Relaxed crystal structures

Ta2Nb (P-3m1), relaxed in r2SCAN:
{"group": "P-3m1", "cell": {"a": 4.67, "c": 2.866}, "sites": [["Ta", "2d", "1/3", "2/3", 0.3097], ["Nb", "1a", 0, 0, 0]]}
